Relaxed structures from a DFT study of these cases:
- an O vacancy with added 2 H near the interface of amorphous Al2O3 on amorphous InGa3Zn2O8
- an O vacancy near the interface of amorphous Al2O3 on amorphous InGa3Zn2O8

They can include metastable forms and reference structures, such as a clean host or a free molecule. Learned potentials proposed many of the starting structures, and made any amorphous part.

A periodic cell (Al52Ga30H2In10O157Zn20, charge +3, net moment 1 μB), relaxed in r2SCAN:
271
Lattice="11 0 0 0 11 0 0 0 25.3497" pbc="T T T"
Ga 8.292 3.816 0.1
O 7.865 9.363 0.185
O 0.249 9.877 0.267
In 2.481 3.901 0.504
Zn 7.453 0.249 0.707
Zn 3.58 0.657 0.699
O 5.559 7.162 0.701
Ga 5.509 5.215 1.019
Ga 3.434 7.344 1.018
Ga 9.564 9.076 0.951
O 5.766 3.172 1.222
O 8.939 5.386 1.169
O 3.658 5.461 1.19
O 1.513 7.74 1.204
In 0.057 6.186 1.327
O 9.094 3.158 1.622
O 0.257 0.946 1.748
O 2.938 2.25 1.698
Zn 0.023 2.823 1.723
O 3.283 10.052 1.697
Zn 1.42 9.733 1.906
O 8.932 10.539 2.127
O 6.207 0.319 2.186
O 0.84 4.432 2.323
O 9.831 7.741 2.32
Ga 5.994 2.066 2.638
O 6.015 5.514 2.825
O 3.917 7.798 2.794
Zn 8.269 6.388 2.863
O 7.226 8.006 3.027
Ga 10.218 0.335 3.213
Ga 5.605 7.296 3.378
Ga 3.83 9.816 3.434
Ga 2.823 1.99 3.495
Zn 8.745 3.623 3.451
In 7.258 10.01 3.501
O 0.346 9.806 3.586
O 0.921 6.676 3.796
O 7.314 2.39 3.869
O 4.638 2.525 3.889
Zn 4.791 4.571 3.952
Ga 10.695 8.043 3.962
O 2.836 0.297 4.094
Ga 1.286 4.776 4.103
O 9.984 1.918 4.232
Zn 2.759 7.112 4.33
O 8.718 5.257 4.357
O 5.396 9.713 4.386
O 1.749 2.925 4.604
O 3.105 5.204 4.686
O 8.725 10.695 4.876
O 2.928 8.882 5.035
Zn 1.59 10.322 5.132
Ga 8.286 1.511 5.221
O 5.165 7.203 5.189
Ga 5.445 2.418 5.609
O 5.914 4.216 5.633
O 10.015 7.979 5.628
O 0.514 4.69 5.831
Zn 10.694 2.893 5.896
Ga 4.59 8.833 5.991
O 6.624 1.088 6.056
In 7.79 4.996 6.278
Zn 4.787 5.836 6.421
O 8.738 2.852 6.487
In 2.415 3.852 6.585
Zn 10.745 6.321 6.608
In 9.142 9.576 6.688
O 0.536 10.285 6.681
O 4.012 2.417 6.761
O 4.518 10.44 6.984
O 7.103 9.161 7.175
O 0.942 2.432 7.446
O 1.353 7.05 7.44
Ga 6.297 10.79 7.393
O 9.203 5.736 7.516
O 6.311 6.007 7.642
Zn 1.509 0.56 7.777
O 3.64 5.081 7.76
O 4.216 8.045 7.797
Ga 0.862 8.735 7.765
O 8.87 0.254 8.059
Ga 4.447 1.92 8.475
In 8.049 2.205 8.482
O 10.124 8.851 8.472
O 6.138 1.176 8.67
Zn 2.902 6.712 8.684
Ga 3.858 9.793 8.683
In 6.198 7.825 8.763
O 3.155 0.739 8.918
O 2.019 9.558 8.881
Ga 5.472 4.829 8.956
O 7.15 3.999 9.063
Ga 0.383 2.727 9.228
Zn 8.807 5.107 9.276
O 9.658 3.211 9.515
O 5.519 9.721 9.585
O 0.258 0.87 9.725
O 4.538 3.298 9.678
O 1.653 3.958 9.77
Ga 9.607 10.912 9.764
Ga 9.511 7.9 9.909
O 4.896 6.306 9.961
O 7.785 7.332 9.992
Zn 1.913 0.055 10.38
O 10.073 6.23 10.383
O 8.221 0.985 10.546
Zn 6.32 0.233 10.552
O 2.141 6.961 10.58
Ga 3.103 3.36 10.81
O 9.808 9.466 10.982
In 0.804 5.428 11.11
O 3.036 9.821 11.296
O 2.475 1.777 11.527
In 9.149 2.576 11.631
Zn 7.878 6.296 11.717
Ga 4.473 6.365 11.753
O 0.026 3.523 11.918
Ga 2.235 8.31 11.865
O 5.342 1.033 12.033
O 3.531 4.695 12.029
O 8.246 4.45 12.141
O 6.116 6.86 12.437
Zn 3.695 0.192 12.499
O 10.315 1.116 12.82
Ga 1.098 1.586 12.791
Ga 9.883 9.088 12.818
O 3.523 7.477 12.955
O 8.552 7.795 12.996
O 0.679 8.348 12.977
O 0.67 5.653 13.239
Ga 6.196 1.887 13.371
O 1.98 0.087 13.481
Ga 6.781 8.229 13.51
O 8.044 2.126 13.618
Al 0.088 4.064 13.612
O 5.999 3.693 13.663
Zn 4.115 4.146 13.744
O 6.605 10.017 13.747
Al 7.85 4.071 13.82
O 1.317 2.885 14.06
Al 0.76 7.062 14.231
O 9.753 10.03 14.397
Ga 9.48 0.951 14.556
O 9.608 4.053 14.562
O 7.538 5.553 14.848
Al 3.766 7.502 14.78
O 4.235 5.713 15.013
O 5.55 1.369 15.088
O 5.824 7.602 15.095
O 3.389 9.3 15.069
Al 2.026 10.477 15.104
O 2.126 6.797 15.264
O 10.406 7.3 15.306
Al 6.519 10.858 15.262
O 3.329 3.435 15.497
Al 5.899 5.787 15.622
Al 8.859 6.495 15.66
Al 1.522 2.506 15.818
O 8.115 0.363 15.884
O 10.613 1.894 15.876
Al 2.603 5.139 15.877
Al 9.992 9.012 15.883
O 2.359 0.942 16.026
O 0.718 9.664 16.049
Al 4.849 2.706 16.131
O 8.327 8.198 16.071
O 0.912 4.279 16.169
Al 9.964 3.58 16.333
O 5.881 4.127 16.479
O 5.79 9.838 16.48
Al 6.64 8.243 16.673
Al 4.122 9.392 16.689
O 8.228 2.895 16.852
O 9.153 5.211 16.902
O 4.151 7.687 17.02
Al 7.466 4.453 17.226
O 6.783 6.343 17.219
Al 8.084 1.247 17.418
O 4.409 1.969 17.636
O 2.732 5.338 17.628
O 2.988 10.195 17.67
O 1.655 2.502 17.803
Al 1.236 9.624 17.767
Al 2.804 1.031 17.893
Al 2.99 7.01 18.141
O 10.238 9.093 18.115
O 10.432 3.463 18.197
Al 1.295 4.329 18.197
O 6.65 0.694 18.314
O 1.486 7.958 18.288
O 6.927 8.611 18.411
O 9.452 0.836 18.471
Al 0.039 1.794 18.531
O 0.966 0.17 18.616
O 0.26 5.742 18.702
Al 10.78 7.442 18.828
H 7.793 4.533 18.871
Al 9.623 5.003 18.882
Al 7.314 6.965 18.882
O 9.028 6.766 19.044
Al 5.236 1.632 19.18
Al 6.481 10.148 19.333
Al 9.537 10.278 19.33
O 3.511 0.969 19.655
O 4.881 9.383 19.733
O 3.637 6.806 19.764
O 1.964 4.209 20.008
O 6.119 6.325 20.012
O 6.049 3.044 20.119
O 8.034 10.063 20.228
O 0.529 1.875 20.272
Al 1.055 0.135 20.485
O 5.823 0.557 20.607
O 9.755 4.637 20.648
O 2.217 9.746 20.612
Al 2.941 5.511 20.716
O 10.986 7.609 20.659
Al 5.023 7.815 20.652
Al 3.891 10.528 20.669
Al 5.963 4.73 20.751
O 10.511 10.288 20.784
H 10.259 8.112 21.058
Al 1.394 3.028 21.209
Al 6.606 1.905 21.476
O 4.299 4.625 21.463
Al 0.042 5.723 21.503
Al 1.899 8.231 21.607
O 6.41 8.409 21.638
O 1.745 6.371 21.679
O 3.705 8.165 21.917
Al 7.677 9.521 21.891
O 8.279 2.328 22.001
Al 8.854 4.172 22.126
O 7.184 4.866 22.074
O 1.082 0.369 22.286
O 2.723 2.424 22.269
O 0.541 4.056 22.363
O 4.006 10.934 22.486
Al 10.698 10.19 22.62
Al 4.114 3.391 22.738
O 9.802 6.066 22.698
O 9.197 8.991 22.673
O 7.167 0.029 22.891
O 5.654 2.51 22.852
O 0.888 8.811 23.035
Al 2.547 0.8 23.063
O 5.045 6.329 23.418
Al 8.469 1.279 23.459
Al 6.63 5.771 23.505
Al 4.291 7.862 23.524
Al 9.3 7.445 23.596
Al 5.441 10.773 23.554
O 9.989 0.442 23.86
O 9.32 3.813 23.888
Al 0.092 3.966 24.057
O 7.649 7.073 24.131
O 5.445 9.112 24.156
O 4.039 3.455 24.482
O 2.93 7.97 24.627
O 2.135 0.53 24.716
Al 5.698 2.605 24.798
O 6.649 4.555 24.841
Al 1.113 8.37 24.803
O 5.186 0.855 24.918
O 7.609 1.934 24.901
O 0.948 5.16 25.014
O 10.333 7.659 25.013
O 0.512 2.571 25.057
Al 6.633 8.188 25.114
Al 0.414 0.732 25.235

A periodic cell (Al52Ga30H2In10O157Zn20, charge +4), relaxed in r2SCAN:
271
Lattice="11 0 0 0 11 0 0 0 25.3497" pbc="T T T"
O 7.859 9.359 0.214
Ga 8.316 4.013 0.344
O 0.276 9.875 0.313
In 2.473 3.859 0.532
O 5.487 7.059 0.546
Zn 7.562 0.305 0.677
Zn 3.618 0.644 0.741
Ga 5.482 5.169 1.025
Ga 9.571 9.087 0.962
Ga 3.39 7.275 1.061
O 5.804 3.184 1.216
O 8.952 5.537 1.156
O 3.631 5.404 1.266
In 0.001 6.186 1.338
O 1.498 7.723 1.254
O 8.959 2.851 1.604
O 2.998 2.236 1.71
O 3.297 10.032 1.713
O 0.349 0.966 1.813
Zn 10.894 2.828 1.782
Zn 1.438 9.695 1.949
O 6.245 0.341 2.136
O 8.969 10.565 2.115
O 0.807 4.417 2.321
O 9.841 7.804 2.35
Ga 6.017 2.069 2.633
O 6.005 5.512 2.815
Zn 8.28 6.437 2.795
O 3.939 7.772 2.799
O 7.175 8.028 2.896
Ga 10.248 0.344 3.216
Zn 8.686 3.659 3.324
Ga 5.618 7.278 3.405
Ga 3.86 9.819 3.441
In 7.27 10.016 3.438
Ga 2.824 1.983 3.496
O 0.366 9.818 3.621
O 0.909 6.679 3.825
O 7.27 2.441 3.924
O 4.64 2.535 3.873
Zn 4.759 4.571 3.921
Ga 10.699 8.062 3.977
O 2.88 0.301 4.118
Ga 1.268 4.78 4.089
O 9.989 1.902 4.25
O 8.712 5.264 4.293
Zn 2.745 7.116 4.326
O 5.429 9.727 4.386
O 1.75 2.93 4.596
O 3.096 5.214 4.691
O 8.691 10.697 4.866
O 2.961 8.875 5.03
Zn 1.622 10.319 5.128
Ga 8.296 1.532 5.203
O 5.24 7.213 5.215
Ga 5.472 2.446 5.575
O 5.898 4.252 5.62
O 10.008 7.999 5.638
O 0.507 4.694 5.825
Zn 10.692 2.903 5.861
Ga 4.623 8.838 5.98
O 6.645 1.132 6.091
In 7.798 5.018 6.194
Zn 4.799 5.833 6.418
O 8.732 2.89 6.479
In 2.426 3.864 6.549
Zn 10.735 6.326 6.581
O 4.026 2.427 6.735
In 9.108 9.588 6.663
O 0.567 10.312 6.68
O 4.512 10.445 6.982
O 7.079 9.168 7.181
O 0.944 2.441 7.417
O 1.325 7.073 7.419
Ga 6.292 10.81 7.37
O 9.164 5.789 7.482
Zn 1.576 0.604 7.677
O 6.324 5.982 7.659
Ga 0.853 8.762 7.75
O 3.634 5.087 7.752
O 4.215 8.041 7.775
O 8.838 0.272 8.034
Ga 4.434 1.922 8.448
In 8.011 2.223 8.435
O 10.111 8.899 8.458
Zn 2.875 6.72 8.627
O 6.115 1.169 8.679
In 6.18 7.826 8.739
Ga 3.852 9.783 8.666
O 3.127 0.75 8.891
Ga 5.464 4.824 8.95
O 2.026 9.516 8.904
Ga 0.361 2.71 9.18
O 7.132 3.984 9.165
Zn 8.781 5.092 9.206
O 9.642 3.216 9.479
O 5.473 9.699 9.617
O 0.216 0.887 9.746
O 4.513 3.297 9.661
Ga 9.581 10.917 9.725
O 1.619 3.947 9.752
O 4.89 6.312 9.947
Ga 9.482 7.909 9.852
O 7.743 7.421 10.025
Zn 1.864 0.051 10.32
O 10.005 6.232 10.357
Zn 6.299 0.223 10.528
O 8.2 0.98 10.542
O 2.072 6.954 10.515
Ga 3.078 3.37 10.781
In 0.747 5.415 11.04
O 9.782 9.469 10.952
O 2.976 9.864 11.303
O 2.458 1.8 11.536
In 9.117 2.587 11.568
Zn 7.877 6.309 11.662
Ga 4.475 6.356 11.716
Ga 2.178 8.323 11.749
O 10.992 3.502 11.901
O 5.32 1.051 12.007
O 3.505 4.711 12.005
O 8.309 4.503 12.178
Zn 3.646 0.249 12.458
O 6.104 6.816 12.472
O 10.279 1.145 12.831
Ga 1.066 1.613 12.774
Ga 9.851 9.091 12.76
O 3.484 7.504 12.853
O 0.65 8.355 12.923
O 8.545 7.776 13.025
O 0.642 5.638 13.18
Ga 6.163 1.952 13.306
O 1.952 0.125 13.505
Ga 6.771 8.248 13.45
O 8.015 2.183 13.621
O 5.985 3.761 13.589
Al 0.024 4.072 13.575
Zn 4.093 4.173 13.713
O 6.615 10.032 13.704
Al 7.831 4.075 13.799
O 1.234 2.901 14.079
Al 0.728 7.054 14.136
O 9.738 10.033 14.349
Ga 9.47 0.972 14.534
O 9.599 4.134 14.639
Al 3.646 7.526 14.623
O 5.51 1.417 15.027
O 4.168 5.789 14.962
O 7.521 5.429 15.063
O 5.9 7.614 15.085
O 3.34 9.262 15.089
Al 2.005 10.503 15.114
O 2.068 6.824 15.215
O 10.406 7.284 15.247
Al 6.499 10.921 15.189
O 3.274 3.48 15.459
Al 5.775 5.875 15.644
Al 8.901 6.498 15.696
O 8.098 0.431 15.827
Al 1.515 2.532 15.819
Al 10.019 8.994 15.766
O 10.582 1.919 15.925
Al 2.561 5.185 15.864
O 2.34 0.969 16.041
Al 4.773 2.708 16.09
O 0.677 9.697 16.084
O 0.9 4.309 16.221
O 8.383 8.188 16.15
Al 10.012 3.607 16.377
O 5.764 4.148 16.384
O 5.784 9.888 16.395
Al 6.649 8.331 16.624
Al 4.141 9.379 16.674
Al 7.421 4.512 16.825
O 8.199 2.955 16.983
O 9.11 5.256 17.05
O 4.351 7.712 17.144
O 6.729 6.279 17.26
Al 8.106 1.234 17.401
O 4.391 2.006 17.621
O 2.789 5.369 17.62
O 3.037 10.233 17.646
O 1.675 2.544 17.828
Al 1.282 9.667 17.782
Al 2.812 1.05 17.917
O 6.641 0.682 18.227
O 10.446 3.479 18.228
Al 1.348 4.369 18.205
Al 3.164 7 18.202
O 1.723 8.014 18.213
O 6.886 8.663 18.375
O 10.386 9.012 18.353
O 9.464 0.78 18.466
Al 0.054 1.79 18.538
O 0.251 5.859 18.524
O 1.019 0.211 18.627
Al 9.76 5.031 18.864
Al 7.022 7.006 18.86
Al 0.221 7.538 18.993
Al 5.268 1.659 19.129
O 8.667 6.522 19.326
Al 6.496 10.221 19.36
Al 9.543 10.228 19.413
O 6.239 3.403 19.647
O 3.589 0.952 19.657
H 7.149 3.075 19.663
O 3.546 6.843 19.904
O 4.953 9.45 19.902
O 5.952 6.336 20.024
O 1.851 4.32 20.062
O 0.523 1.895 20.275
H 8.744 6.559 20.295
O 8.013 10.029 20.259
Al 1.006 0.146 20.531
O 6.023 0.853 20.524
O 9.796 4.692 20.611
O 2.139 9.723 20.594
O 0.272 7.444 20.725
Al 3.765 10.481 20.7
Al 5.96 4.795 20.835
Al 5.003 7.84 20.82
Al 2.946 5.501 20.853
O 10.47 10.349 20.865
Al 1.341 3.052 21.244
O 4.305 4.452 21.359
Al 0.149 5.801 21.615
Al 1.827 8.174 21.662
O 6.517 8.25 21.651
Al 6.81 1.498 21.925
Al 7.669 9.472 21.944
O 1.883 6.254 22.025
O 3.672 8.268 22.001
O 8.4 2.342 22.076
O 7.26 4.899 22.053
Al 8.966 4.26 22.158
O 1.087 0.393 22.306
O 2.679 2.47 22.303
O 0.4 4.009 22.393
O 3.987 10.988 22.451
O 9.76 6.011 22.734
Al 10.682 10.206 22.689
O 5.718 2.548 22.827
Al 4.143 3.344 22.753
O 9.178 9.054 22.788
O 6.938 10.922 22.787
Al 2.538 0.831 23.093
O 0.887 8.84 23.089
O 5.047 6.272 23.151
Al 6.638 5.781 23.51
Al 9.294 7.464 23.621
Al 4.258 7.761 23.581
Al 5.338 10.689 23.607
Al 8.932 1.857 23.732
O 10.102 0.557 23.977
O 9.356 3.671 23.998
Al 0.149 3.97 24.132
O 7.633 7.094 24.119
O 5.397 9.038 24.183
O 4.083 3.475 24.487
O 2.176 0.518 24.741
O 2.899 7.863 24.663
O 7.566 1.884 24.838
Al 5.764 2.588 24.796
O 6.695 4.564 24.834
Al 1.108 8.355 24.842
O 5.133 0.865 24.882
O 0.972 5.195 25.024
O 10.348 7.667 25.014
O 0.598 2.591 25.118
Al 6.635 8.178 25.156
Al 0.495 0.728 25.33

A periodic cell (Al52Ga30H2In10O157Zn20, charge +2), relaxed in r2SCAN:
271
Lattice="11 0 0 0 11 0 0 0 25.3497" pbc="T T T"
O 7.836 9.386 0.218
Ga 8.293 3.95 0.311
O 0.247 9.904 0.309
In 2.46 3.89 0.507
O 5.504 7.163 0.624
Zn 7.538 0.33 0.675
Zn 3.59 0.661 0.715
Ga 5.484 5.228 0.99
Ga 3.38 7.332 1.049
Ga 9.547 9.096 0.959
O 8.926 5.5 1.137
O 5.792 3.209 1.214
O 3.631 5.455 1.198
O 1.471 7.736 1.236
In 10.968 6.192 1.298
O 8.957 2.841 1.624
O 2.987 2.266 1.698
O 3.279 10.058 1.715
O 0.339 0.979 1.804
Zn 10.894 2.849 1.764
Zn 1.418 9.725 1.935
O 8.959 10.569 2.123
O 6.247 0.355 2.154
O 0.798 4.444 2.317
O 9.83 7.796 2.344
Ga 6.017 2.09 2.623
O 5.989 5.534 2.798
Zn 8.264 6.413 2.78
O 3.912 7.8 2.804
O 7.203 8.025 2.987
Ga 10.245 0.357 3.206
Zn 8.686 3.657 3.328
Ga 5.603 7.302 3.381
Ga 3.838 9.833 3.445
Ga 2.821 1.998 3.482
In 7.265 10.027 3.454
O 0.357 9.824 3.618
O 0.924 6.697 3.845
O 7.263 2.438 3.938
O 4.639 2.541 3.869
Zn 4.771 4.576 3.916
Ga 10.695 8.061 3.969
O 2.857 0.317 4.114
Ga 1.269 4.797 4.085
O 9.992 1.899 4.262
O 8.702 5.257 4.299
Zn 2.757 7.129 4.353
O 5.411 9.745 4.385
O 1.749 2.941 4.587
O 3.102 5.215 4.678
O 8.694 10.694 4.879
O 2.947 8.9 5.05
Zn 1.603 10.34 5.136
Ga 8.304 1.527 5.214
O 5.188 7.225 5.194
Ga 5.494 2.446 5.565
O 5.909 4.257 5.611
O 10.023 7.992 5.64
O 0.521 4.7 5.826
Zn 10.699 2.911 5.875
Ga 4.617 8.854 5.988
O 6.654 1.125 6.099
In 7.81 5.009 6.22
Zn 4.806 5.84 6.407
O 8.747 2.879 6.487
In 2.438 3.856 6.544
Zn 10.758 6.329 6.601
O 4.049 2.43 6.73
In 9.131 9.583 6.673
O 0.557 10.304 6.691
O 4.537 10.453 6.995
O 7.1 9.163 7.188
O 0.958 2.449 7.429
Ga 6.318 10.805 7.394
O 9.199 5.752 7.491
O 1.354 7.065 7.45
O 6.327 6.003 7.636
O 3.647 5.085 7.74
Zn 1.529 0.587 7.755
O 4.229 8.054 7.789
Ga 0.87 8.754 7.765
O 8.861 0.265 8.042
Ga 4.455 1.92 8.442
In 8.044 2.22 8.46
O 10.126 8.877 8.462
O 6.139 1.173 8.691
Zn 2.916 6.715 8.664
Ga 3.871 9.792 8.683
In 6.202 7.82 8.758
O 3.155 0.749 8.901
Ga 5.476 4.824 8.935
O 2.036 9.539 8.904
O 7.151 3.998 9.088
Ga 0.388 2.736 9.203
Zn 8.803 5.122 9.249
O 9.665 3.219 9.497
O 5.516 9.709 9.611
O 0.263 0.878 9.705
O 4.535 3.293 9.655
Ga 9.613 10.918 9.736
O 1.661 3.952 9.768
O 4.893 6.299 9.935
Ga 9.524 7.9 9.886
O 7.803 7.314 9.967
O 10.109 6.237 10.343
Zn 1.916 0.061 10.365
O 8.234 0.983 10.54
Zn 6.321 0.24 10.554
O 2.191 6.946 10.59
Ga 3.111 3.348 10.8
O 9.822 9.47 10.954
In 0.82 5.426 11.098
O 3.035 9.841 11.308
O 2.479 1.771 11.532
In 9.16 2.584 11.607
Zn 7.853 6.298 11.703
Ga 4.441 6.37 11.719
O 0.027 3.537 11.916
Ga 2.24 8.322 11.851
O 5.341 1.049 12.035
O 3.54 4.684 12.022
O 8.247 4.454 12.109
O 6.09 6.895 12.378
Zn 3.697 0.202 12.511
O 10.326 1.136 12.817
Ga 1.111 1.582 12.806
Ga 9.884 9.085 12.779
O 3.516 7.48 12.95
O 8.531 7.823 12.952
O 0.682 8.344 12.95
O 0.71 5.646 13.23
Ga 6.201 1.898 13.373
O 1.987 0.086 13.508
Ga 6.757 8.247 13.469
O 8.049 2.138 13.603
Al 0.1 4.067 13.61
O 6.002 3.708 13.663
Zn 4.109 4.148 13.747
O 6.603 10.037 13.735
Al 7.859 4.09 13.792
O 1.335 2.896 14.06
Al 0.792 7.061 14.208
O 9.761 10.042 14.348
Ga 9.48 0.971 14.544
O 9.607 4.057 14.546
O 7.55 5.625 14.719
Al 3.799 7.508 14.758
O 4.255 5.716 15.021
O 5.806 7.623 15.044
O 5.562 1.374 15.088
O 3.384 9.296 15.091
Al 2.026 10.486 15.139
O 10.393 7.306 15.219
O 2.148 6.814 15.266
Al 6.528 10.861 15.26
O 3.351 3.447 15.514
Al 5.952 5.753 15.566
Al 8.851 6.493 15.612
Al 1.521 2.534 15.829
Al 9.997 9 15.79
O 8.132 0.357 15.871
O 10.611 1.92 15.868
Al 2.622 5.153 15.887
O 2.341 0.966 16.038
Al 4.88 2.716 16.142
O 8.35 8.208 16.102
O 0.692 9.669 16.076
O 0.928 4.309 16.156
Al 9.919 3.591 16.328
O 5.941 4.121 16.469
O 5.801 9.835 16.478
Al 6.618 8.229 16.659
Al 4.128 9.401 16.704
O 8.239 2.864 16.893
O 9.108 5.233 16.856
O 6.736 6.395 17.115
O 4.211 7.702 17.067
Al 8.098 1.205 17.434
Al 7.458 4.382 17.442
O 4.44 1.966 17.641
O 2.725 5.363 17.649
O 2.987 10.226 17.653
O 1.659 2.549 17.809
Al 1.228 9.649 17.803
Al 2.798 1.065 17.907
O 10.436 3.475 18.188
Al 1.232 4.386 18.173
Al 3.041 7.02 18.15
O 6.662 0.619 18.299
O 1.606 7.994 18.322
O 10.342 9.063 18.268
O 6.856 8.493 18.438
O 9.472 0.797 18.474
Al 0.041 1.801 18.529
O 0.115 5.81 18.532
O 0.99 0.212 18.626
Al 7.264 6.794 18.785
Al 9.556 4.953 18.9
Al 10.992 7.496 18.988
Al 5.268 1.578 19.185
Al 6.449 10.07 19.325
O 8.955 6.947 19.392
Al 9.536 10.251 19.385
H 5.078 6.148 19.489
O 3.487 1.016 19.652
O 4.792 9.362 19.717
O 3.708 6.745 19.801
O 5.999 6.102 19.901
O 1.861 4.327 20.049
O 6.147 2.859 20.163
O 8.005 10.037 20.215
O 0.51 1.913 20.269
H 8.985 7.004 20.36
Al 1.022 0.169 20.518
O 5.748 0.441 20.561
O 2.18 9.787 20.634
O 9.826 4.745 20.657
O 0.231 7.495 20.73
Al 3.861 10.586 20.666
Al 6.056 4.488 20.791
Al 2.958 5.489 20.839
Al 4.916 7.955 20.782
O 10.477 10.347 20.835
Al 1.344 3.068 21.222
O 4.346 4.522 21.406
O 6.457 8.309 21.536
Al 6.679 1.636 21.604
Al 0.13 5.813 21.589
Al 1.762 8.233 21.624
O 1.881 6.3 21.946
Al 7.627 9.544 21.896
O 8.335 2.373 22
O 3.624 8.241 21.967
Al 8.928 4.246 22.124
O 7.239 4.921 22.056
O 1.032 0.427 22.313
O 2.68 2.465 22.28
O 0.455 4.032 22.398
O 3.956 10.983 22.485
O 6.98 0.051 22.725
Al 4.128 3.349 22.739
Al 10.639 10.233 22.657
O 5.677 2.505 22.835
O 9.778 6.027 22.769
O 9.125 9.074 22.753
Al 2.505 0.829 23.077
O 0.841 8.867 23.085
O 5.015 6.338 23.293
Al 6.61 5.803 23.488
Al 8.797 1.806 23.628
Al 9.277 7.489 23.596
Al 4.23 7.845 23.563
Al 5.385 10.79 23.556
O 9.323 3.64 23.948
O 10.031 0.568 23.957
Al 0.106 3.974 24.105
O 7.608 7.131 24.079
O 5.42 9.108 24.11
O 4.059 3.475 24.479
O 2.14 0.544 24.736
O 2.891 7.976 24.668
Al 5.736 2.599 24.785
O 6.671 4.601 24.833
Al 1.08 8.4 24.833
O 5.149 0.87 24.915
O 7.549 1.948 24.872
O 0.938 5.2 25.009
O 10.309 7.704 25.012
O 0.57 2.612 25.12
Al 6.614 8.222 25.106
Al 0.448 0.756 25.303
